Relaxed point defects in GeSeGa2 (P-4m2)

Each is one defect in a periodic cell, named by the atoms that it adds and removes. Nearby atoms may have rearranged, and its site needn't be the most stable one. Unless it was free, the lattice is the bulk crystal's, which may come from another functional.

One interstitial Ge atom (Ga24Ge13Se12, charge +1, atomic moments summing to 0.5 μB), loosely relaxed in r2SCAN+rVV10:
49
Lattice="8.2184 -4.1092 5.5601 4.1092 8.2184 -5.5601 -4.1092 8.2184 5.5601" pbc="T T T"
Se 6.152 6.159 -2.771
Ga 2.089 4.358 -1.511
Ga 6.153 4.074 -1.27
Ga 6.17 8.191 -1.244
Ga 2.029 12.253 -1.165
Ga 2.055 8.245 -1.15
Ge 1.955 2.021 -0.035
Ge 0.083 4.06 -0.044
Ge 4.068 4.124 -0.023
Ge 8.199 4.117 -0.006
Ge 4.137 8.213 0.041
Ge 8.208 8.192 0.006
Ge 4.107 12.312 0.033
Ge 0.004 8.185 0.094
Ge -0.034 12.315 0.064
Ga 8.253 2.069 1.227
Ga 0.068 14.405 1.226
Ga 4.319 2.06 1.34
Ga 0.096 6.093 1.267
Ga 8.114 6.149 1.252
Ga 4.099 6.156 1.282
Ga 0.005 10.254 1.305
Ga 4.154 10.265 1.293
Ga -0.259 2.032 1.395
Se 10.317 2.314 2.698
Se 2.103 2.06 2.817
Se 2.08 6.146 2.833
Se 6.15 6.127 2.833
Se 2.073 10.254 2.795
Se 6.196 10.265 2.831
Se 6.297 2.04 2.859
Se 10.107 6.138 2.872
Ga -2.021 7.917 4.039
Ga 6.176 -0.07 4.346
Ga 2.05 8.235 4.331
Ga 6.154 8.201 4.337
Ga 6.16 12.368 4.307
Ga 2.065 4.11 4.368
Ga 6.19 4.1 4.38
Ge -4.039 8.22 5.486
Ge -0.054 8.216 5.539
Ge 4.127 4.077 5.611
Ge 4.105 8.209 5.594
Ga 4.084 2.008 6.816
Ga 4.064 6.147 6.813
Ga -0.055 6.16 6.809
Se 6.19 1.752 8.257
Se 2.034 6.171 8.334
Se 6.125 6.122 8.357

One interstitial Ge atom (Ga24Ge13Se12, charge -1, atomic moments summing to 0.6 μB), loosely relaxed in r2SCAN+rVV10:
49
Lattice="8.2184 -4.1092 5.5601 4.1092 8.2184 -5.5601 -4.1092 8.2184 5.5601" pbc="T T T"
Se 6.24 6.102 -2.939
Se 2.099 6.15 -2.739
Ga 6.281 4.173 -1.385
Ga 2.159 4.06 -1.178
Ga 6.157 7.841 -1.194
Ga 2.069 8.15 -1.173
Ga 2.065 12.327 -1.229
Ge 4.304 4.102 -0.085
Ge 8.248 4.121 -0.013
Ge -0.012 8.159 0.039
Ge 4.116 8.04 0.112
Ge 0.18 3.999 0.256
Ga 4.17 10.228 1.13
Ga 4.313 2.066 1.223
Ga 8.131 6.169 1.247
Ga -0.036 14.336 1.224
Ga -0.304 1.842 1.327
Ga 8.29 2.087 1.275
Ga -0.012 6.152 1.349
Ga 0.001 10.231 1.253
Ga 4.016 6.038 1.355
Ge 2.328 3.134 2.07
Se 6.146 10.241 2.747
Se 2.104 10.354 2.711
Se 6.296 2.046 2.823
Se 6.117 6.127 2.797
Se -2.036 10.276 2.796
Se 10.015 6.109 2.86
Se 2.027 6.455 2.851
Se 1.017 1.538 3.351
Ga 2.096 4.327 4.163
Ga 6.161 12.294 4.248
Ga 6.17 4.092 4.339
Ga 6.158 8.196 4.301
Ga -2.018 8.252 4.348
Ga 2.097 8.43 4.304
Ga 6.309 -0.027 4.415
Ge 4.139 -0.012 5.524
Ge 0.092 4.101 5.474
Ge 4.084 4.137 5.539
Ge 8.194 12.251 5.488
Ge 8.212 8.17 5.558
Ge 0.067 8.252 5.557
Ge 4.128 8.261 5.585
Ga 0.109 6.156 6.719
Ga 4.054 2.062 6.755
Ga 4.128 6.174 6.799
Se 2.108 6.165 8.349
Se 6.115 2.055 8.356

One interstitial Ga atom (Ga25Ge12Se12, charge +3), loosely relaxed in r2SCAN+rVV10:
49
Lattice="8.2184 -4.1092 5.5601 4.1092 8.2184 -5.5601 -4.1092 8.2184 5.5601" pbc="T T T"
Se 6.282 6.068 -2.792
Ga 4.128 8.277 -2.775
Ga 6.188 4.008 -1.284
Ga 2.069 4.068 -1.259
Ga 2.087 12.363 -1.257
Ga 6.338 8.149 -1.206
Ga 1.905 8.178 -1.188
Ge 4.128 4.058 -0.052
Ge 0.011 0.092 0
Ge 8.195 4.081 0.011
Ge 4.114 8.211 -0.049
Ga 0.003 2.269 1.126
Ga 4.158 2.042 1.224
Ga 8.186 2.026 1.233
Ga 4.129 6.101 1.167
Ga 8.189 6.125 1.24
Ga 4.143 10.344 1.179
Ga -0.009 6.248 1.283
Ga -0.014 10.353 1.316
Ga 0.045 14.292 1.267
Se 2.085 2.066 2.74
Se 2.092 6.172 2.709
Se 6.149 6.184 2.736
Se 2.099 10.207 2.718
Se 6.167 10.272 2.748
Se 10.234 1.993 2.774
Se 6.167 2.06 2.767
Se -2.059 6.174 2.799
Se 10.279 6.178 2.766
Se -2.058 10.217 2.826
Ga 6.155 0.018 4.244
Ga 6.133 4.134 4.242
Ga 2.086 4.141 4.268
Ga 2.1 8.176 4.269
Ga 6.124 8.231 4.26
Ga 6.113 12.281 4.33
Ga -1.948 8.16 4.385
Ge 8.211 0.178 5.454
Ge 4.119 4.122 5.528
Ge 0.038 4.155 5.503
Ge 8.203 8.202 5.466
Ge 8.105 4.198 5.616
Ge 0.102 8.194 5.593
Ge 4.122 8.201 5.557
Ge 4.222 0.012 5.657
Ga 4.126 2.107 6.821
Ga 0.149 6.141 6.83
Ga 4.164 6.156 6.808
Se 2.15 6.122 8.373

One interstitial Ga atom (Ga25Ge12Se12, charge +1), relaxed in r2SCAN+rVV10:
49
Lattice="8.2184 -4.1092 5.5601 4.1092 8.2184 -5.5601 -4.1092 8.2184 5.5601" pbc="T T T"
Se 6.148 6.154 -2.8
Ga 2.061 4.327 -1.392
Ga 6.157 4.091 -1.274
Ga 6.157 8.189 -1.265
Ga 2.036 8.248 -1.202
Ga 2.015 12.291 -1.214
Ga 2.076 2.047 -0.005
Ge 0.046 4.062 0.008
Ge 4.097 4.103 0.002
Ge 8.201 4.13 -0.013
Ge 4.116 8.233 0.004
Ge 8.2 8.197 -0.019
Ge 4.089 12.325 -0.001
Ge 0 8.22 0.06
Ga 8.248 2.075 1.211
Ga 0.043 6.135 1.241
Ga 8.136 6.162 1.246
Ga 0.042 14.406 1.201
Ga 4.082 6.175 1.252
Ga 0.029 10.281 1.27
Ga 4.139 10.281 1.261
Ga -0.193 2.043 1.398
Ga 4.369 2.062 1.389
Se 10.308 2.229 2.685
Se 2.094 2.062 2.813
Se 6.133 6.15 2.784
Se 2.051 6.174 2.795
Se 2.079 10.276 2.784
Se 6.185 10.287 2.795
Se 6.353 2.049 2.897
Se 10.114 6.156 2.859
Ga -2.052 7.988 4.161
Ga 6.178 -0.069 4.346
Ga 2.041 4.128 4.329
Ga 2.051 8.244 4.312
Ga 6.146 8.218 4.299
Ga 6.151 12.374 4.293
Ga 6.178 4.14 4.362
Ge -4.087 8.253 5.531
Ge 4.102 4.104 5.565
Ge -0.022 8.247 5.558
Ge 4.104 8.227 5.563
Ge 8.181 8.221 5.579
Ga 4.066 2.031 6.764
Ga -0.031 6.167 6.793
Ga 4.099 6.166 6.784
Se 6.159 1.876 8.241
Se 2.044 6.179 8.311
Se 6.162 6.158 8.303

Ga in place of one Se atom (Ga25Ge12Se11, charge -1), relaxed in r2SCAN+rVV10:
48
Lattice="8.2184 -4.1092 5.5601 4.1092 8.2184 -5.5601 -4.1092 8.2184 5.5601" pbc="T T T"
Se 6.1 6.216 -2.796
Ga 6.119 4.121 -1.271
Ga 6.053 8.234 -1.325
Ga 2.042 4.098 -1.173
Ga 1.986 8.202 -1.233
Ga 2.055 12.302 -1.214
Ge 4.12 4.062 0.038
Ge 12.242 4.116 -0.018
Ge 8.188 4.151 -0.034
Ge 4.055 8.222 -0.009
Ge -0.004 3.998 0.118
Ga 8.142 6.203 1.227
Ga 4.059 10.29 1.234
Ga -0.049 14.368 1.225
Ga 8.195 2.102 1.264
Ga -0.01 6.102 1.299
Ga 4.074 6.129 1.257
Ga -0.022 10.243 1.289
Ga 4.055 2.012 1.419
Ga 0.064 1.888 1.479
Se 10.245 2.04 2.804
Se 6.204 2.054 2.806
Ga 2.094 2.223 2.802
Se 2.053 6.155 2.806
Se 6.122 6.151 2.791
Se 10.188 6.162 2.769
Se 6.129 10.225 2.762
Se -2.034 10.288 2.847
Se 2.044 10.269 2.785
Ga 2.038 4.073 4.329
Ga 2.042 8.197 4.301
Ga 6.141 8.207 4.325
Ga 6.125 12.3 4.256
Ga 6.176 -0.051 4.354
Ga 6.102 4.091 4.359
Ga -2.08 8.207 4.378
Ge 4.038 0.067 5.479
Ge 8.168 4.067 5.6
Ge 0.003 4.16 5.607
Ge 4.057 4.196 5.631
Ge 8.198 8.177 5.573
Ge 0.021 8.277 5.556
Ge 4.086 8.26 5.575
Ga 4.104 2.094 6.801
Ga -0.036 6.22 6.804
Ga 4.15 6.227 6.871
Se 2.047 6.163 8.332
Se 6.139 2.039 8.372

Ga in place of one Se atom (Ga25Ge12Se11, charge -2, atomic moments summing to 0.6 μB), loosely relaxed in r2SCAN+rVV10:
48
Lattice="8.2184 -4.1092 5.5601 4.1092 8.2184 -5.5601 -4.1092 8.2184 5.5601" pbc="T T T"
Se 6.139 6.228 -2.792
Se 2.055 10.256 -2.78
Ga 6.147 4.158 -1.292
Ga 6.124 8.315 -1.307
Ga 2.052 4.135 -1.211
Ga 2.052 8.207 -1.233
Ga 2.084 12.301 -1.218
Ge 4.135 4.067 -0.014
Ge 8.216 4.129 -0.048
Ge -0.011 8.202 0.016
Ge 4.114 8.184 0.007
Ge 8.183 8.205 -0.033
Ge 0.001 12.323 0.001
Ga 8.204 2.078 1.226
Ga 0.007 6.118 1.247
Ga 4.089 6.116 1.249
Ga 4.075 10.263 1.221
Ga -0.001 14.415 1.212
Ga 8.253 6.161 1.255
Ga 0.009 10.269 1.263
Ga 0.123 2.011 1.38
Ga 4.019 2.052 1.367
Se 6.151 10.212 2.747
Ga 2.083 2.096 2.788
Se 6.192 2.09 2.754
Se 10.272 2.059 2.762
Se -2.05 6.147 2.793
Se 2.052 6.108 2.792
Se 6.164 6.144 2.776
Se -2.015 10.299 2.81
Se 2.063 10.271 2.779
Ga 6.159 0.006 4.304
Ga 2.049 4 4.285
Ga 6.135 4.101 4.338
Ga -2.051 8.209 4.341
Ga 2.047 8.174 4.276
Ga 6.16 8.196 4.306
Ga 6.162 12.294 4.252
Ge 8.175 -4.062 5.524
Ge 0.035 8.276 5.543
Ge 8.193 -0.063 5.574
Ge 0.035 4.141 5.598
Ge 4.073 4.146 5.593
Ge 4.098 8.224 5.552
Ga 4.131 2.047 6.778
Ga -0.019 6.215 6.794
Ga 4.144 6.184 6.84
Se 2.062 6.169 8.324

Se in place of one Ge atom (Ga48Ge23Se25, charge +2), relaxed in r2SCAN+rVV10:
96
Lattice="-8.2184 0 -11.1203 -4.1092 -12.3277 -5.5601 -8.2184 -4.1092 11.1203" pbc="T T T"
Se -10.289 -10.287 -13.898
Ga -10.288 -8.203 -12.35
Ga -14.376 -12.327 -12.32
Ga -10.293 -12.324 -12.327
Ge -12.332 -12.33 -11.078
Ge -12.333 -8.226 -11.109
Ge -8.219 -8.22 -11.123
Ga -16.414 -14.392 -9.879
Ga -8.235 -10.277 -9.874
Ga -12.325 -6.172 -9.861
Ga -8.229 -6.156 -9.868
Ga -12.324 -10.268 -9.848
Ga -8.225 -2.203 -9.792
Se -14.382 -14.379 -8.331
Se -14.378 -10.268 -8.33
Se -10.263 -10.263 -8.329
Se -10.266 -6.154 -8.342
Se -6.177 -6.153 -8.345
Se -10.258 -2.031 -8.338
Se -6.186 -2.028 -8.341
Ga -6.312 -12.327 -6.9
Ga -14.361 -12.322 -6.806
Ga -10.26 -12.319 -6.815
Ga -14.386 -8.214 -6.806
Ga -10.288 -8.208 -6.802
Ga -6.203 -8.206 -6.82
Ga -10.263 -4.119 -6.795
Ga -6.176 -4.112 -6.793
Ge -16.421 -12.319 -5.559
Ge -12.311 -12.333 -5.556
Ge -12.341 -8.223 -5.555
Ge -8.235 -8.208 -5.559
Ge -12.33 -4.109 -5.575
Ge -8.237 -12.335 -5.482
Ge -8.22 -4.11 -5.547
Ga -12.323 -14.387 -4.315
Ga -16.428 -14.347 -4.294
Ga -16.437 -10.267 -4.303
Ga -12.316 -10.274 -4.313
Ga -8.219 -10.242 -4.298
Ga -12.301 -6.156 -4.326
Ga -8.212 -6.159 -4.301
Ga -4.116 -6.177 -4.309
Ga -8.213 -2.06 -4.292
Ga -4.13 -2.058 -4.318
Ga -4.108 -10.136 -4.231
Se -14.383 -14.368 -2.78
Se -10.269 -14.377 -2.78
Se -14.376 -10.267 -2.786
Se -10.265 -10.263 -2.774
Se -6.146 -10.291 -2.776
Se -10.272 -6.154 -2.774
Se -6.158 -6.163 -2.779
Se -2.067 -6.168 -2.79
Se -14.397 -6.143 -2.784
Se -6.156 -2.049 -2.769
Ga -10.277 -12.322 -1.251
Ga -14.357 -8.22 -1.264
Ga -14.245 -4.102 -1.333
Ga -10.293 -4.102 -1.255
Ga -2.107 -4.113 -1.268
Ga -14.386 -12.318 -1.247
Ga -10.268 -8.209 -1.245
Ga -6.16 -8.2 -1.235
Ga -6.193 -4.107 -1.247
Ge -16.451 -8.245 -0.09
Ge -12.334 -12.328 -0.008
Ge -8.235 -12.331 0.006
Ge -12.326 -8.24 -0.001
Ge -8.22 -8.232 -0.002
Ge -8.245 -4.12 0.005
Ge -4.137 -4.131 -0.003
Se -0.006 -0.008 -0.004
Ge -12.318 -4.111 0.082
Ga -12.327 -14.396 1.204
Ga -8.213 -6.174 1.246
Ga -12.335 -10.286 1.255
Ga -8.206 -10.276 1.256
Ga -12.325 -6.201 1.261
Ga -4.114 -2.094 1.26
Se -14.36 -14.391 2.779
Se -10.293 -14.389 2.777
Se -10.275 -10.267 2.773
Se -10.279 -6.167 2.775
Se -6.162 -6.163 2.778
Ga -10.234 -12.312 4.296
Ga -10.274 -8.213 4.312
Ga -10.283 -4.105 4.293
Ga -6.16 -4.108 4.297
Ge -12.328 -12.315 5.474
Ge -8.224 -4.115 5.519
Ge -12.327 -8.23 5.552
Ge -8.224 -8.231 5.557
Ge -12.327 -4.117 5.552
Ga -8.211 -6.157 6.764
Se -10.252 -6.148 8.33

Ge in place of one Se atom (Ga48Ge25Se23, charge -2), relaxed in r2SCAN+rVV10:
96
Lattice="-8.2184 0 -11.1203 -4.1092 -12.3277 -5.5601 -8.2184 -4.1092 11.1203" pbc="T T T"
Ga -10.274 -12.201 -12.454
Ga -10.278 -8.324 -12.464
Ga -14.349 -12.307 -12.336
Ge -12.278 -12.362 -11.109
Ge -12.276 -8.2 -11.114
Ge -8.276 -8.199 -11.122
Ge -8.231 -4.11 -11.122
Ga -16.434 -14.38 -9.86
Ga -12.307 -10.275 -9.906
Ga -8.213 -10.275 -9.906
Ga -8.204 -6.163 -9.869
Ga -8.196 -2.027 -9.9
Ga -12.328 -6.175 -9.846
Se -14.363 -10.248 -8.361
Se -14.393 -14.383 -8.32
Se -10.264 -10.271 -8.336
Se -10.265 -6.156 -8.324
Se -10.255 -2.042 -8.334
Se -6.164 -2.038 -8.335
Ga -14.395 -12.304 -6.815
Ga -10.271 -12.319 -6.79
Ga -6.153 -12.329 -6.82
Ga -14.394 -8.217 -6.808
Ga -10.274 -8.222 -6.798
Ga -6.156 -8.2 -6.833
Ga -10.266 -4.097 -6.794
Ga -6.162 -4.07 -6.827
Ge -16.42 -12.38 -5.561
Ge -12.338 -12.34 -5.561
Ge -8.208 -12.333 -5.556
Ge -4.134 -12.28 -5.561
Ge -4.138 -8.266 -5.575
Ge -12.338 -8.224 -5.563
Ge -8.208 -8.237 -5.571
Ge -12.329 -4.114 -5.552
Ge -8.206 -4.115 -5.55
Ge -4.126 -4.114 -5.556
Ge -4.166 -0.034 -5.551
Ga -12.339 -14.387 -4.293
Ga -16.454 -10.304 -4.333
Ga -12.332 -10.279 -4.309
Ga -8.186 -10.279 -4.292
Ga -12.324 -6.17 -4.304
Ga -8.191 -6.18 -4.318
Ga -4.086 -6.193 -4.341
Ga -8.219 -2.057 -4.29
Ga -4.085 -2.063 -4.299
Ga -16.542 -14.385 -4.22
Ga -3.987 -10.263 -4.233
Ge -18.492 -14.38 -2.788
Se -14.374 -14.378 -2.781
Se -10.256 -14.374 -2.777
Se -18.488 -10.278 -2.784
Se -14.388 -10.28 -2.783
Se -10.275 -10.278 -2.782
Se -6.155 -10.268 -2.779
Se -14.369 -6.16 -2.768
Se -10.25 -6.182 -2.795
Se -6.145 -6.17 -2.776
Se -6.154 -2.054 -2.764
Ga -2.053 -4.139 -1.268
Ga -14.417 -12.337 -1.224
Ga -10.275 -12.322 -1.229
Ga -14.388 -8.224 -1.244
Ga -10.267 -8.219 -1.244
Ga -6.13 -8.233 -1.216
Ga -14.384 -4.097 -1.213
Ga -10.281 -4.122 -1.247
Ga -6.157 -4.117 -1.235
Ge -12.341 -12.325 0
Ge -8.21 -12.329 0.003
Ge -12.326 -8.208 -0.004
Ge -8.21 -8.218 0
Ge -12.309 -4.07 0
Ge -8.221 -4.117 0.003
Ge -4.099 -4.128 0.009
Ga -12.321 -10.262 1.248
Ga -12.346 -6.135 1.235
Ga -12.325 -14.379 1.255
Ga -8.212 -10.268 1.255
Ga -8.225 -6.164 1.264
Ga -4.09 -2.061 1.252
Se -14.381 -14.377 2.771
Se -10.268 -14.371 2.78
Se -10.267 -10.26 2.784
Se -14.368 -10.236 2.777
Se -10.284 -6.145 2.785
Se -6.18 -6.142 2.806
Ga -10.274 -12.317 4.345
Ga -10.286 -8.204 4.318
Ga -10.312 -4.084 4.342
Ga -6.176 -4.095 4.334
Ge -8.226 -8.232 5.561
Ge -8.237 -4.114 5.569
Ga -8.209 -6.173 6.816
Se -10.252 -6.181 8.349
